Relaxed surfaces of CuNi3Zn4 (P4/mmm)

Miller indices refer to the conventional cell with roughly a = 2.7 Å, c = 12.9 Å. A slab's termination, or an adsorbate's site, needn't be the most stable one. Unless it was free, the lattice is the bulk crystal's, which may come from another functional.

A (001) slab (1 Cu, 3 Ni and 4 Zn atoms), relaxed in RPBE with the first 4 atoms held:
8
Lattice="2.7354 0 0 0 2.7354 0 0 0 25.9515" pbc="T T F"
Zn 1.368 1.368 10.404
Ni 0 0 12.066
Zn 1.368 1.368 13.729
Ni 0 0 15.403
Zn 1.368 1.368 7.103
Ni 0 0 8.701
Zn 1.368 1.368 17.077
Cu 0 0 18.818

A (001) slab with H added as an adsorbate (4 Cu, 1 H, 12 Ni and 16 Zn atoms), relaxed in RPBE with the first 24 atoms held:
33
Lattice="5.4708 0 0 0 5.4708 0 0 0 25.9515" pbc="T T F"
Zn 1.368 1.368 5.853
Zn 4.103 1.368 5.853
Zn 1.368 4.103 5.853
Zn 4.103 4.103 5.853
Ni 0 0 7.451
Ni 2.735 0 7.451
Ni 0 2.735 7.451
Ni 2.735 2.735 7.451
Zn 1.368 1.368 9.154
Zn 4.103 1.368 9.154
Zn 1.368 4.103 9.154
Zn 4.103 4.103 9.154
Ni 0 0 10.816
Ni 2.735 0 10.816
Ni 0 2.735 10.816
Ni 2.735 2.735 10.816
Zn 1.368 1.368 12.479
Zn 4.103 1.368 12.479
Zn 1.368 4.103 12.479
Zn 4.103 4.103 12.479
Ni 0 0 14.153
Ni 2.735 0 14.153
Ni 0 2.735 14.153
Ni 2.735 2.735 14.153
Zn 1.379 4.103 15.789
Zn 4.092 4.103 15.789
Zn 1.335 1.368 15.854
Zn 4.136 1.368 15.854
Cu 2.735 0.026 17.538
Cu 2.735 2.71 17.538
Cu 0 2.776 17.649
Cu 0 5.431 17.649
H 0 4.103 18.649

A (001) slab with H added as an adsorbate (4 Cu, 1 H, 12 Ni and 16 Zn atoms), relaxed in RPBE with the first 24 atoms held:
33
Lattice="5.4708 0 0 0 5.4708 0 0 0 25.9515" pbc="T T F"
Zn 1.368 1.368 5.853
Zn 4.103 1.368 5.853
Zn 1.368 4.103 5.853
Zn 4.103 4.103 5.853
Ni 0 0 7.451
Ni 2.735 0 7.451
Ni 0 2.735 7.451
Ni 2.735 2.735 7.451
Zn 1.368 1.368 9.154
Zn 4.103 1.368 9.154
Zn 1.368 4.103 9.154
Zn 4.103 4.103 9.154
Ni 0 0 10.816
Ni 2.735 0 10.816
Ni 0 2.735 10.816
Ni 2.735 2.735 10.816
Zn 1.368 1.368 12.479
Zn 4.103 1.368 12.479
Zn 1.368 4.103 12.479
Zn 4.103 4.103 12.479
Ni 0 0 14.153
Ni 2.735 0 14.153
Ni 0 2.735 14.153
Ni 2.735 2.735 14.153
Zn 1.368 1.368 15.693
Zn 4.103 1.368 15.831
Zn 1.368 4.103 15.831
Zn 4.103 4.103 15.902
Cu 0.037 0.037 17.602
Cu 2.699 0.037 17.602
Cu 0.037 2.699 17.602
Cu 2.699 2.699 17.602
H 1.368 1.368 18.097

A (001) slab with H added as an adsorbate (4 Cu, 1 H, 12 Ni and 16 Zn atoms), relaxed in RPBE with the first 20 atoms held:
33
Lattice="5.4708 0 0 0 5.4708 0 0 0 25.9515" pbc="T T F"
Cu 0 0 5.883
Cu 2.735 0 5.883
Cu 0 2.735 5.883
Cu 2.735 2.735 5.883
Zn 1.368 1.368 7.624
Zn 4.103 1.368 7.624
Zn 1.368 4.103 7.624
Zn 4.103 4.103 7.624
Ni 0 0 9.299
Ni 2.735 0 9.299
Ni 0 2.735 9.299
Ni 2.735 2.735 9.299
Zn 1.368 1.368 10.973
Zn 4.103 1.368 10.973
Zn 1.368 4.103 10.973
Zn 4.103 4.103 10.973
Ni 0 0 12.635
Ni 2.735 0 12.635
Ni 0 2.735 12.635
Ni 2.735 2.735 12.635
Zn 1.368 1.368 14.272
Zn 4.103 1.368 14.292
Zn 1.368 4.103 14.292
Zn 4.103 4.103 14.336
Ni 0.046 0.046 15.997
Ni 2.689 0.046 15.997
Ni 0.046 2.689 15.997
Ni 2.689 2.689 15.997
Zn 4.103 1.368 17.55
Zn 1.368 4.103 17.55
Zn 4.103 4.103 17.475
Zn 1.368 1.368 17.85
H 1.368 1.368 19.435

A (001) slab with CH3 added as an adsorbate (1 C, 4 Cu, 3 H, 12 Ni and 16 Zn atoms), relaxed in RPBE with the first 20 atoms held:
36
Lattice="5.4708 0 0 0 5.4708 0 0 0 25.9515" pbc="T T F"
Cu 0 0 5.883
Cu 2.735 0 5.883
Cu 0 2.735 5.883
Cu 2.735 2.735 5.883
Zn 1.368 1.368 7.624
Zn 4.103 1.368 7.624
Zn 1.368 4.103 7.624
Zn 4.103 4.103 7.624
Ni 0 0 9.299
Ni 2.735 0 9.299
Ni 0 2.735 9.299
Ni 2.735 2.735 9.299
Zn 1.368 1.368 10.973
Zn 4.103 1.368 10.973
Zn 1.368 4.103 10.973
Zn 4.103 4.103 10.973
Ni 0 0 12.635
Ni 2.735 0 12.635
Ni 0 2.735 12.635
Ni 2.735 2.735 12.635
Zn 1.368 1.368 14.268
Zn 4.103 1.368 14.293
Zn 1.368 4.103 14.293
Zn 4.103 4.103 14.343
Ni 0.053 0.054 16
Ni 2.682 0.054 16.001
Ni 0.053 2.681 16
Ni 2.682 2.682 16.001
Zn 4.103 1.368 17.525
Zn 1.365 4.103 17.524
Zn 4.103 4.103 17.462
Zn 1.368 1.368 17.941
C 1.365 1.368 19.982
H 1.878 0.478 20.374
H 0.337 1.368 20.374
H 1.878 2.257 20.374

A (001) slab with CH3 added as an adsorbate (1 C, 4 Cu, 3 H, 12 Ni and 16 Zn atoms), relaxed in RPBE with the first 24 atoms held:
36
Lattice="5.4708 0 0 0 5.4708 0 0 0 25.9515" pbc="T T F"
Zn 1.368 1.368 5.853
Zn 4.103 1.368 5.853
Zn 1.368 4.103 5.853
Zn 4.103 4.103 5.853
Ni 0 0 7.451
Ni 2.735 0 7.451
Ni 0 2.735 7.451
Ni 2.735 2.735 7.451
Zn 1.368 1.368 9.154
Zn 4.103 1.368 9.154
Zn 1.368 4.103 9.154
Zn 4.103 4.103 9.154
Ni 0 0 10.816
Ni 2.735 0 10.816
Ni 0 2.735 10.816
Ni 2.735 2.735 10.816
Zn 1.368 1.368 12.479
Zn 4.103 1.368 12.479
Zn 1.368 4.103 12.479
Zn 4.103 4.103 12.479
Ni 0 0 14.153
Ni 2.735 0 14.153
Ni 0 2.735 14.153
Ni 2.735 2.735 14.153
Zn 1.366 4.102 15.792
Zn 4.105 4.102 15.792
Zn 1.312 1.365 15.867
Zn 4.159 1.365 15.867
Cu 2.735 0.02 17.488
Cu 2.735 2.703 17.484
Cu 0 2.826 17.68
Cu 0 5.374 17.723
C 0 4.201 19.471
H 0 3.114 19.719
H 0.901 4.602 19.955
H 4.57 4.602 19.955

A (001) slab (1 Cu, 3 Ni and 4 Zn atoms), relaxed in r2SCAN with the first 4 atoms held:
8
Lattice="2.6864 0 0 0 2.6864 0 0 0 25.4828" pbc="T T F"
Zn 1.343 1.343 10.277
Ni 0 0 11.875
Zn 1.343 1.343 13.472
Ni 0 0 15.08
Zn 1.343 1.343 7.109
Ni 0 0 8.641
Zn 1.343 1.343 16.695
Cu 0 0 18.347

A (104) slab (5 Cu, 15 Ni and 20 Zn atoms), relaxed in r2SCAN:
40
Lattice="2.6864 0 0 0 16.925 0 0 0 22.5675" pbc="T T F"
Zn 1.343 3.735 6.963
Zn 1.343 7.91 6.957
Zn 1.343 16.499 7.017
Zn 1.343 12.339 7.108
Ni 0 5.839 7.213
Cu 0 10.098 7.211
Ni 0 1.662 7.254
Ni 0 14.411 7.304
Ni 0 4.13 9.087
Ni 0 16.869 9.146
Zn 1.343 2.056 9.228
Zn 1.343 6.246 9.184
Cu 0 8.423 9.232
Ni 0 12.689 9.239
Zn 1.343 10.618 9.278
Zn 1.343 14.803 9.27
Zn 1.343 0.309 11.236
Zn 1.343 4.481 11.165
Ni 0 2.407 11.264
Cu 0 6.691 11.284
Ni 0 10.975 11.304
Zn 1.343 13.073 11.332
Ni 0 15.154 11.284
Zn 1.343 8.902 11.402
Ni 0 0.693 13.328
Zn 1.343 2.765 13.29
Cu 0 4.959 13.336
Zn 1.343 11.326 13.34
Zn 1.343 15.504 13.297
Zn 1.343 7.136 13.384
Ni 0 13.438 13.422
Ni 0 9.252 13.48
Ni 0 11.72 15.314
Ni 0 15.896 15.264
Cu 0 3.284 15.357
Ni 0 7.544 15.354
Zn 1.343 1.043 15.46
Zn 1.343 5.473 15.61
Zn 1.343 9.647 15.604
Zn 1.343 13.808 15.55

A (103) slab (10 Cu, 30 Ni and 40 Zn atoms), relaxed in r2SCAN:
80
Lattice="2.6864 0 0 0 30.7204 0 0 0 25.5747" pbc="T T F"
Ni 0 5.268 7.138
Zn 1.343 3.245 7.181
Zn 1.343 18.769 7.447
Ni 0 1.276 7.763
Zn 1.343 29.942 7.842
Zn 1.343 14.741 7.948
Ni 0 16.799 7.924
Zn 1.343 10.445 8.336
Zn 1.343 25.681 8.342
Cu 0 12.613 8.403
Cu 0 27.838 8.358
Zn 1.343 6.367 8.841
Ni 0 8.447 8.826
Zn 1.343 21.607 8.818
Ni 0 23.687 8.859
Ni 0 4.173 9.212
Ni 0 19.59 9.323
Zn 1.343 2.111 9.627
Zn 1.343 17.524 9.823
Ni 0 30.687 9.876
Ni 0 15.399 10.01
Zn 1.343 28.673 10.338
Zn 1.343 13.375 10.411
Cu 0 11.171 10.552
Cu 0 26.48 10.562
Zn 1.343 9.006 10.75
Zn 1.343 24.316 10.766
Ni 0 6.895 10.913
Ni 0 22.187 10.907
Zn 1.343 4.823 11.177
Zn 1.343 20.155 11.31
Ni 0 2.776 11.584
Zn 1.343 0.674 11.837
Ni 0 18.13 11.779
Zn 1.343 16.037 12.01
Ni 0 29.362 12.293
Ni 0 13.996 12.396
Zn 1.343 11.927 12.65
Zn 1.343 27.313 12.65
Cu 0 9.722 12.787
Cu 0 25.082 12.787
Zn 1.343 7.517 12.925
Zn 1.343 22.852 12.925
Ni 0 5.448 13.179
Ni 0 20.802 13.282
Zn 1.343 3.407 13.564
Zn 1.343 18.77 13.738
Ni 0 1.314 13.796
Ni 0 16.668 13.991
Zn 1.343 30.009 14.265
Zn 1.343 14.621 14.397
Ni 0 12.549 14.662
Ni 0 27.977 14.668
Zn 1.343 10.438 14.825
Zn 1.343 25.848 14.809
Cu 0 8.273 15.023
Cu 0 23.684 15.013
Zn 1.343 6.069 15.164
Zn 1.343 21.492 15.237
Ni 0 4.045 15.565
Ni 0 19.478 15.699
Zn 1.343 1.92 15.752
Zn 1.343 17.333 15.948
Ni 0 30.575 16.251
Ni 0 15.271 16.362
Ni 0 10.997 16.749
Zn 1.343 13.077 16.734
Ni 0 26.478 16.716
Zn 1.343 28.557 16.756
Cu 0 6.832 17.172
Zn 1.343 8.999 17.239
Cu 0 22.326 17.216
Zn 1.343 24.484 17.232
Zn 1.343 4.704 17.627
Ni 0 2.645 17.651
Zn 1.343 20.223 17.732
Ni 0 18.168 17.811
Zn 1.343 0.676 18.128
Ni 0 14.176 18.437
Zn 1.343 16.2 18.394

A (110) slab (6 Cu, 18 Ni and 24 Zn atoms), relaxed in r2SCAN:
48
Lattice="3.7992 0 0 0 13.0761 0 0 0 23.638" pbc="T T F"
Zn 0 1.727 7.025
Zn 0 4.928 6.984
Zn 0 8.148 6.984
Zn 0 11.349 7.025
Cu 1.9 0 7.2
Ni 1.9 3.322 7.205
Ni 1.9 6.538 7.183
Ni 1.9 9.754 7.205
Ni 0 6.538 8.928
Cu 0 0 8.997
Zn 1.9 1.728 8.993
Ni 0 3.343 8.958
Zn 1.9 4.944 8.984
Zn 1.9 8.132 8.984
Ni 0 9.733 8.958
Zn 1.9 11.348 8.993
Cu 1.9 0 10.875
Zn 0 1.753 10.876
Ni 1.9 3.349 10.862
Zn 0 4.951 10.865
Ni 1.9 6.538 10.859
Zn 0 8.125 10.865
Ni 1.9 9.727 10.862
Zn 0 11.323 10.876
Cu 0 0 12.763
Zn 1.9 1.753 12.762
Ni 0 3.349 12.776
Zn 1.9 4.951 12.773
Ni 0 6.538 12.779
Zn 1.9 8.125 12.773
Ni 0 9.727 12.776
Zn 1.9 11.323 12.762
Cu 1.9 0 14.641
Zn 0 1.728 14.645
Zn 0 11.348 14.645
Ni 1.9 3.343 14.68
Zn 0 4.944 14.654
Ni 1.9 6.538 14.71
Zn 0 8.132 14.654
Ni 1.9 9.733 14.68
Cu 0 0 16.438
Ni 0 3.322 16.433
Ni 0 9.754 16.433
Ni 0 6.538 16.455
Zn 1.9 1.727 16.613
Zn 1.9 11.349 16.613
Zn 1.9 4.928 16.654
Zn 1.9 8.148 16.654
